Relaxed structures: R-3m NaInSe2(10-14) on I-42m Cu2CdSnTe4(101)

4 cells of NaInSe2(10-14) on 3 of Cu2CdSnTe4(101), with [1-210] along [11-1]; the film is strained by +2.6% and −4.8% in the plane and +1.0% along its normal. The learned potential PET-MAD placed the film on the substrate, for up to three pairs of terminations. DFT then relaxed up to 6 Å on each side of the interface, with the rest of the substrate held and the rest of the film rigid, and the same atoms of each slab alone.

The interface (12 Cd, 24 Cu, 32 In, 32 Na, 64 Se, 12 Sn and 48 Te atoms), relaxed in r2SCAN+rVV10:
224
Lattice="-3.1068 6.9127 0 -15.5341 -6.9127 0 0 0 57.6" pbc="T T F"
Te -16.591 0.391 6.666
Te -10.377 0.391 6.666
Te -4.164 0.392 6.666
Cu -12.146 -1.012 7.532
Cu -5.933 -1.012 7.532
Cu -2.826 5.901 7.532
Cd -14.93 -4.82 8.226
Cd -11.823 2.093 8.226
Cd -5.61 2.093 8.226
Te -14.12 -2.07 8.534
Te -7.907 -2.07 8.534
Te -4.8 4.843 8.534
Cu -15.758 -0.042 9.061
Cu -9.545 -0.042 9.061
Cu -3.331 -0.042 9.061
Te -14.024 1.739 9.966
Te -7.81 1.739 9.966
Te -1.597 1.739 9.966
Sn -12.402 -2.861 10.586
Sn -9.295 4.052 10.586
Sn -3.082 4.052 10.586
Te -17.108 -0.603 11.187
Te -10.894 -0.603 11.187
Te -4.681 -0.602 11.187
Cu -15.534 -5.62 11.97
Cu -12.427 1.293 11.97
Cu -6.214 1.293 11.97
Te -13.968 -3.736 12.747
Te -10.861 3.177 12.747
Te -4.648 3.177 12.747
Cd -15.534 -1.465 13.357
Cd -9.32 -1.465 13.357
Cd -6.214 5.447 13.357
Te -13.968 0.805 13.968
Te -7.754 0.805 13.968
Te -1.541 0.805 13.968
Cu -12.427 -4.223 14.745
Cu -9.32 2.689 14.745
Cu -3.107 2.689 14.745
Te -17.1 -2.328 15.544
Te -10.886 -2.328 15.544
Te -7.78 4.585 15.544
Sn -12.427 -0.069 16.133
Sn -6.214 -0.069 16.133
Sn -3.107 6.844 16.133
Te -13.993 -4.722 16.721
Te -10.886 2.19 16.721
Te -4.673 2.19 16.721
Cu -15.534 -2.827 17.52
Cu -9.32 -2.827 17.52
Cu -6.214 4.086 17.52
Te -13.968 -0.943 18.297
Te -7.754 -0.943 18.297
Te -4.648 5.97 18.297
Cd -15.534 1.327 18.908
Cd -9.32 1.327 18.908
Cd -3.107 1.327 18.908
Te -17.075 -3.315 19.519
Te -10.861 -3.315 19.519
Te -7.754 3.598 19.519
Cu -12.427 -1.431 20.296
Cu -6.214 -1.431 20.296
Cu -3.107 5.482 20.296
Te -17.1 0.465 21.095
Te -10.886 0.465 21.095
Te -4.673 0.465 21.095
Sn -15.534 -4.189 21.683
Sn -12.427 2.724 21.683
Sn -6.214 2.724 21.683
Te -13.993 -1.93 22.272
Te -7.78 -1.93 22.272
Te -4.673 4.983 22.272
Cu -15.558 -0.06 23.088
Cu -9.309 -0.014 23.076
Cu -3.076 -0.003 23.076
Te -13.998 1.864 23.812
Te -7.77 1.903 23.849
Te -1.5 1.886 23.874
Cd -6.333 -2.803 24.547
Cd -12.421 -2.744 24.515
Cd -3.22 4.073 24.515
Te -17.125 -0.591 25.044
Te -4.708 -0.523 25
Te -10.838 -0.495 25.084
Cu -6.007 1.571 25.699
Cu -15.328 -5.433 25.766
Cu -12.416 1.404 25.814
Te -10.954 3.303 26.718
Te -13.7 -3.757 26.829
Te -4.619 3.381 26.84
Sn -15.399 -1.495 27.087
Sn -3.028 -1.175 27.13
Sn -9.462 -1.367 27.434
Te -14.409 1.065 27.408
Te -7.647 0.806 27.506
Te -1.501 1.019 27.583
Se -16.373 -1.889 29.612
Se -3.936 -0.893 29.627
Na -11.729 2.191 29.682
Na -3.864 5.782 30.002
In -6.538 0.373 30.153
Na -2.427 2.36 30.205
Se -12.966 -0.482 30.439
Se -5.367 2.724 30.41
Se -14.875 -5.399 30.502
Se -11.37 -3.87 30.545
In -15.399 0.578 30.502
In -13.838 -2.933 30.578
Se -7.326 -2.113 30.62
Na -10.17 -1.28 30.629
Se -9.038 1.406 30.71
In -7.842 3.754 30.733
In -15.074 -5.527 33.245
Se -14.163 -2.967 33.309
Na -12.719 -0.292 33.339
Se -15.661 0.376 33.276
Se -6.328 0.41 33.307
Se -2.097 2.324 33.315
Na -5.027 3.047 33.295
Se -3.657 5.77 33.281
Na -11.161 -3.807 33.401
In -7.358 -2.056 33.377
Na -3.487 -0.315 33.353
In -8.873 1.364 33.423
Se -7.822 3.969 33.384
In -16.684 -2.078 33.54
Se -9.93 -1.149 33.521
Se -11.425 2.331 33.51
Se -15.123 -5.532 36.19
Se -16.677 -2.076 36.19
Se -7.356 -2.076 36.19
Se -8.91 1.38 36.19
Se -10.912 -3.697 36.349
Na -13.794 -2.884 36.269
In -9.912 -1.16 36.268
Se -12.465 -0.241 36.349
Se -3.145 -0.24 36.349
Na -15.348 0.572 36.269
Na -6.027 0.572 36.269
In -11.465 2.297 36.268
In -2.145 2.297 36.268
Se -4.698 3.216 36.349
Na -7.581 4.029 36.269
In -3.698 5.753 36.268
Se -9.924 -1.145 39.086
Se -11.477 2.312 39.086
Se -2.157 2.312 39.086
Se -3.71 5.768 39.086
Na -14.808 -5.409 39.165
In -10.926 -3.685 39.164
Se -13.479 -2.765 39.246
Na -16.362 -1.953 39.165
Na -7.041 -1.953 39.165
In -12.479 -0.228 39.164
In -3.159 -0.228 39.164
Se -15.033 0.691 39.246
Se -5.712 0.691 39.246
Na -8.595 1.503 39.165
In -4.712 3.228 39.164
Se -7.266 4.147 39.246
Se -10.938 -3.67 41.983
Se -12.491 -0.213 41.983
Se -3.171 -0.213 41.983
Se -4.724 3.243 41.983
Se -14.493 -5.291 42.142
In -13.493 -2.753 42.061
Se -16.047 -1.834 42.142
Se -6.726 -1.834 42.142
Na -9.609 -1.022 42.062
In -15.047 0.703 42.061
In -5.726 0.703 42.061
Se -8.28 1.622 42.142
Na -11.162 2.435 42.062
Na -1.842 2.435 42.062
In -7.279 4.159 42.061
Na -3.395 5.891 42.062
Se -13.505 -2.738 44.879
Se -15.059 0.718 44.879
Se -5.738 0.718 44.879
Se -7.292 4.174 44.879
In -14.507 -5.278 44.958
Na -10.623 -3.547 44.958
In -16.061 -1.822 44.958
In -6.74 -1.822 44.958
Se -9.294 -0.903 45.039
Na -12.176 -0.09 44.958
Na -2.856 -0.09 44.958
In -8.293 1.634 44.958
Se -10.847 2.554 45.039
Se -1.527 2.553 45.039
Na -4.409 3.366 44.958
Se -3.08 6.01 45.039
Se -14.538 -5.298 47.78
Se -10.348 -3.441 47.791
Se -16.092 -1.841 47.78
Se -6.771 -1.842 47.78
Se -11.902 0.015 47.791
Se -2.581 0.015 47.791
Se -8.325 1.615 47.78
Se -4.135 3.472 47.791
Na -13.228 -2.644 47.918
In -9.314 -0.903 47.879
Na -14.782 0.813 47.918
Na -5.461 0.813 47.918
In -10.867 2.553 47.879
In -1.546 2.553 47.879
Na -7.014 4.269 47.918
In -3.1 6.009 47.879
In -10.497 -3.507 50.465
In -12.05 -0.051 50.465
In -2.73 -0.051 50.465
In -4.283 3.405 50.465
Na -14.276 -5.191 50.748
Na -15.829 -1.735 50.748
Na -6.509 -1.735 50.748
Se -9.473 -0.975 50.671
Na -8.062 1.721 50.748
Se -11.027 2.482 50.671
Se -1.706 2.482 50.671
Se -3.26 5.938 50.671
Se -12.912 -2.514 50.95
Se -14.466 0.943 50.95
Se -5.145 0.942 50.95
Se -6.699 4.399 50.95

The strained slab of R-3m NaInSe2(10-14) alone (32 In, 32 Na and 64 Se atoms), relaxed in r2SCAN+rVV10:
128
Lattice="-3.1068 6.9127 0 -15.5341 -6.9127 0 0 0 34.56" pbc="T T F"
Se -11.546 -3.942 6.933
Se -3.777 -0.483 6.94
Se -13.084 -0.478 6.962
Se -5.319 2.978 6.96
Se -14.981 -5.473 7.245
Se -16.524 -2.011 7.237
Se -7.213 -2.015 7.245
Na -10.173 -1.261 7.165
Se -8.758 1.445 7.238
Na -11.724 2.199 7.163
Na -2.407 2.198 7.163
Na -3.957 5.657 7.163
In -13.95 -2.939 7.441
In -15.503 0.516 7.442
In -6.185 0.518 7.442
In -7.737 3.973 7.442
In -15.132 -5.537 10.027
Na -11.211 -3.794 9.972
In -16.682 -2.08 10.028
In -7.365 -2.08 10.028
Na -12.766 -0.338 9.98
Na -3.444 -0.338 9.973
In -8.916 1.377 10.028
Na -4.999 3.119 9.979
Se -14.093 -3 10.115
Se -9.908 -1.141 10.122
Se -15.648 0.458 10.115
Se -6.328 0.457 10.115
Se -11.46 2.314 10.122
Se -2.141 2.315 10.121
Se -7.882 3.914 10.115
Se -3.693 5.769 10.121
Se -15.156 -5.537 12.866
Na -13.827 -2.889 12.946
Se -16.71 -2.08 12.866
Se -7.389 -2.08 12.866
In -9.944 -1.164 12.945
Na -15.38 0.568 12.946
Na -6.06 0.568 12.946
Se -8.943 1.376 12.866
In -11.498 2.292 12.945
In -2.177 2.292 12.945
Na -7.613 4.024 12.946
In -3.731 5.749 12.945
Se -10.945 -3.701 13.026
Se -12.498 -0.245 13.026
Se -3.177 -0.245 13.026
Se -4.731 3.212 13.026
Na -14.841 -5.414 15.842
In -10.959 -3.689 15.841
Na -16.395 -1.957 15.842
Na -7.074 -1.957 15.842
Se -9.957 -1.149 15.763
In -12.512 -0.233 15.841
In -3.191 -0.233 15.841
Na -8.627 1.499 15.842
Se -11.51 2.307 15.763
Se -2.189 2.307 15.763
In -4.745 3.224 15.841
Se -3.743 5.764 15.763
Se -13.512 -2.77 15.923
Se -15.065 0.686 15.923
Se -5.745 0.686 15.923
Se -7.298 4.143 15.923
Se -10.97 -3.674 18.66
In -13.526 -2.758 18.738
Na -9.641 -1.026 18.739
Se -12.524 -0.218 18.66
Se -3.203 -0.218 18.66
In -15.079 0.699 18.738
In -5.759 0.699 18.738
Na -11.195 2.43 18.739
Na -1.874 2.43 18.739
Se -4.757 3.239 18.66
In -7.312 4.155 18.738
Na -3.428 5.887 18.739
Se -14.526 -5.295 18.819
Se -16.079 -1.838 18.819
Se -6.759 -1.838 18.819
Se -8.312 1.618 18.819
In -14.54 -5.283 21.635
Na -10.655 -3.551 21.635
Se -13.538 -2.743 21.556
In -16.093 -1.826 21.635
In -6.773 -1.826 21.635
Na -12.209 -0.095 21.635
Na -2.888 -0.095 21.635
Se -15.091 0.714 21.556
Se -5.771 0.714 21.556
In -8.326 1.63 21.635
Na -4.442 3.362 21.635
Se -7.324 4.17 21.556
Se -9.326 -0.907 21.716
Se -10.88 2.549 21.716
Se -1.559 2.549 21.716
Se -3.113 6.005 21.716
Se -14.571 -5.302 24.457
Se -10.381 -3.445 24.468
Se -16.125 -1.846 24.457
Se -6.804 -1.846 24.457
Se -11.934 0.011 24.468
Se -2.614 0.011 24.468
Se -8.357 1.61 24.457
Se -4.167 3.467 24.468
Na -13.261 -2.648 24.595
In -9.346 -0.908 24.556
Na -14.814 0.808 24.595
Na -5.494 0.808 24.595
In -10.9 2.549 24.556
In -1.579 2.549 24.556
Na -7.047 4.265 24.595
In -3.133 6.005 24.556
In -10.53 -3.512 27.142
In -12.083 -0.055 27.142
In -2.763 -0.055 27.142
In -4.316 3.401 27.142
Se -9.506 -0.979 27.348
Se -11.059 2.477 27.348
Se -1.739 2.477 27.348
Se -3.292 5.933 27.348
Na -14.309 -5.195 27.425
Na -15.862 -1.739 27.425
Na -6.542 -1.739 27.425
Na -8.095 1.717 27.425
Se -12.945 -2.518 27.627
Se -14.498 0.938 27.627
Se -5.178 0.938 27.627
Se -6.731 4.395 27.627

The interface (12 Cd, 24 Cu, 32 In, 32 Na, 64 Se, 12 Sn and 48 Te atoms), relaxed in r2SCAN+rVV10:
224
Lattice="-3.1068 6.9127 0 -15.5341 -6.9127 0 0 0 57.6" pbc="T T F"
Te -14.167 1.602 6.768
Te -7.953 1.602 6.768
Te -1.739 1.602 6.768
Te -16.925 -0.625 7.593
Te -10.712 -0.625 7.593
Te -4.498 -0.625 7.593
Sn -12.024 -3.057 7.834
Sn -8.917 3.855 7.834
Sn -2.703 3.856 7.834
Cu -15.467 -5.799 8.59
Cu -12.36 1.114 8.59
Cu -6.146 1.114 8.59
Te -14.102 -3.772 9.498
Te -10.995 3.14 9.498
Te -4.781 3.14 9.498
Cd -15.598 -1.401 9.998
Cd -9.384 -1.401 9.998
Cd -3.17 -1.401 9.998
Te -13.925 0.783 10.637
Te -7.711 0.783 10.637
Te -1.497 0.783 10.637
Cu -12.417 -4.242 11.411
Cu -9.31 2.671 11.411
Cu -3.096 2.671 11.411
Te -17.1 -2.328 12.235
Te -10.886 -2.328 12.235
Te -7.78 4.585 12.235
Sn -12.427 -0.069 12.823
Sn -6.214 -0.069 12.823
Sn -3.107 6.844 12.823
Te -13.993 -4.722 13.412
Te -10.886 2.19 13.412
Te -4.673 2.19 13.412
Cu -15.534 -2.827 14.211
Cu -9.32 -2.827 14.211
Cu -6.214 4.086 14.211
Te -13.968 -0.943 14.988
Te -7.754 -0.943 14.988
Te -4.648 5.97 14.988
Cd -15.534 1.327 15.599
Cd -9.32 1.327 15.599
Cd -3.107 1.327 15.599
Te -17.075 -3.315 16.209
Te -10.861 -3.315 16.209
Te -7.754 3.598 16.209
Cu -12.427 -1.431 16.986
Cu -6.214 -1.431 16.986
Cu -3.107 5.482 16.986
Te -17.1 0.465 17.786
Te -10.886 0.465 17.786
Te -4.673 0.465 17.786
Sn -15.534 -4.189 18.374
Sn -12.427 2.724 18.374
Sn -6.214 2.724 18.374
Te -13.993 -1.93 18.962
Te -7.78 -1.93 18.962
Te -4.673 4.983 18.962
Cu -15.534 -0.034 19.762
Cu -9.32 -0.034 19.762
Cu -3.107 -0.034 19.762
Te -13.968 1.85 20.539
Te -7.754 1.85 20.539
Te -1.541 1.85 20.539
Cd -12.427 -2.793 21.149
Cd -9.32 4.12 21.149
Cd -3.107 4.12 21.149
Te -17.075 -0.522 21.76
Te -10.861 -0.522 21.76
Te -4.648 -0.522 21.76
Cu -15.534 -5.551 22.537
Cu -12.427 1.362 22.537
Cu -6.214 1.362 22.537
Te -14.007 -3.652 23.27
Te -10.885 3.231 23.289
Te -4.7 3.302 23.33
Sn -15.493 -1.387 23.892
Sn -9.251 -1.384 23.916
Sn -3.148 -1.382 23.96
Te -1.703 0.983 24.427
Te -14.033 0.917 24.505
Te -7.665 0.787 24.666
Cu -9.367 2.627 25.233
Cu -12.555 -4.157 25.291
Cu -3.096 2.98 25.285
Cd -15.008 -6.316 25.972
Te -10.92 -2.259 26.018
Te -7.916 4.595 26.026
Te -17.099 -2.037 26.092
Cd -12.059 0.291 26.382
Cd -5.884 0.074 27.004
Te -4.403 2.342 27.394
Te -13.783 -4.472 27.503
Te -10.53 2.252 27.472
Cu -15.109 -2.334 27.659
Cu -9.416 -3.171 27.836
Cu -6.644 3.392 27.775
Se -14.853 -0.865 29.558
Se -5.785 -0.6 29.888
Na -17.868 0.096 29.942
Na -8.793 0.183 29.903
Se -7.25 2.866 30.035
Se -10.153 -2.719 30.066
Na -16.367 -3.47 30.269
In -4.658 1.886 30.304
Na -10.217 3.585 30.291
Se -2.16 0.813 30.457
Se -3.719 4.43 30.522
In -12.626 -1.833 30.629
Se -11.632 0.741 30.578
In -14.155 1.678 30.561
In -6.363 5.3 30.555
Se -13.517 -4.35 30.852
Na -6.08 -0.825 33.09
Se -4.737 1.799 33.144
Na -15.423 -0.889 33.228
In -2.152 0.875 33.241
Na -7.594 2.574 33.167
In -3.717 4.328 33.249
Se -6.367 5.256 33.24
Se -16.693 -3.517 33.338
Se -12.488 -1.696 33.315
Se -8.93 -0.114 33.268
In -11.458 0.845 33.281
Se -14.01 1.745 33.295
Se -10.486 3.4 33.299
In -9.923 -2.623 33.367
Se -18.254 -0.083 33.386
Na -13.846 -4.36 33.532
Se -9.919 -2.607 36.091
Se -11.472 0.85 36.091
Se -2.152 0.85 36.091
Se -3.705 4.306 36.091
In -16.684 -3.523 36.169
Na -12.801 -1.799 36.17
In -18.237 -0.067 36.169
In -8.917 -0.067 36.169
Na -14.355 1.658 36.17
Na -5.034 1.658 36.17
In -10.47 3.389 36.169
Na -6.587 5.114 36.17
Se -14.13 -4.442 36.251
Se -15.684 -0.986 36.251
Se -6.363 -0.986 36.251
Se -7.917 2.47 36.251
Se -16.672 -3.538 38.988
Se -18.225 -0.082 38.988
Se -8.905 -0.082 38.988
Se -10.458 3.375 38.988
In -14.117 -4.455 39.066
Na -10.234 -2.73 39.067
Se -13.116 -1.917 39.148
In -15.67 -0.998 39.066
In -6.349 -0.998 39.066
Na -11.787 0.726 39.067
Na -2.467 0.727 39.067
Se -14.67 1.539 39.148
Se -5.349 1.539 39.148
In -7.903 2.458 39.066
Na -4.02 4.183 39.067
Se -6.903 4.995 39.148
Se -14.104 -4.469 41.884
Se -15.658 -1.013 41.884
Se -6.337 -1.013 41.884
Se -7.891 2.443 41.884
Na -16.987 -3.661 41.964
Se -10.549 -2.849 42.044
In -13.102 -1.929 41.963
Na -18.54 -0.205 41.964
Na -9.22 -0.205 41.964
Se -12.102 0.608 42.044
Se -2.782 0.608 42.044
In -14.656 1.527 41.963
In -5.335 1.527 41.963
Na -10.773 3.252 41.964
Se -4.335 4.064 42.044
In -6.889 4.983 41.963
Se -13.09 -1.944 44.781
Se -14.644 1.512 44.781
Se -5.323 1.512 44.781
Se -6.877 4.968 44.781
Na -14.419 -4.592 44.86
In -10.535 -2.861 44.859
Na -15.973 -1.136 44.86
Na -6.652 -1.136 44.86
Se -9.535 -0.324 44.941
In -12.088 0.596 44.859
In -2.768 0.596 44.859
Na -8.206 2.32 44.86
Se -11.088 3.133 44.941
Se -1.768 3.133 44.941
In -4.321 4.052 44.859
Se -3.321 6.589 44.941
Se -14.694 -4.698 47.693
Se -10.504 -2.841 47.682
Se -16.247 -1.242 47.693
Se -6.927 -1.242 47.693
Se -12.057 0.615 47.682
Se -2.737 0.615 47.682
Se -8.48 2.215 47.693
Se -4.29 4.071 47.682
Na -13.367 -2.039 47.819
In -9.515 -0.323 47.781
Na -14.921 1.417 47.819
Na -5.6 1.417 47.819
In -11.068 3.133 47.781
In -1.748 3.133 47.781
Na -7.154 4.874 47.819
In -3.301 6.59 47.781
In -14.545 -4.632 50.367
In -16.099 -1.175 50.367
In -6.778 -1.175 50.367
In -8.332 2.281 50.367
Na -10.766 -2.948 50.65
Se -9.355 -0.252 50.572
Na -12.32 0.508 50.65
Na -2.999 0.508 50.65
Se -10.909 3.205 50.572
Se -1.588 3.205 50.572
Na -4.553 3.965 50.65
Se -3.142 6.661 50.572
Se -13.683 -2.169 50.852
Se -15.237 1.288 50.852
Se -5.916 1.287 50.852
Se -7.47 4.744 50.852
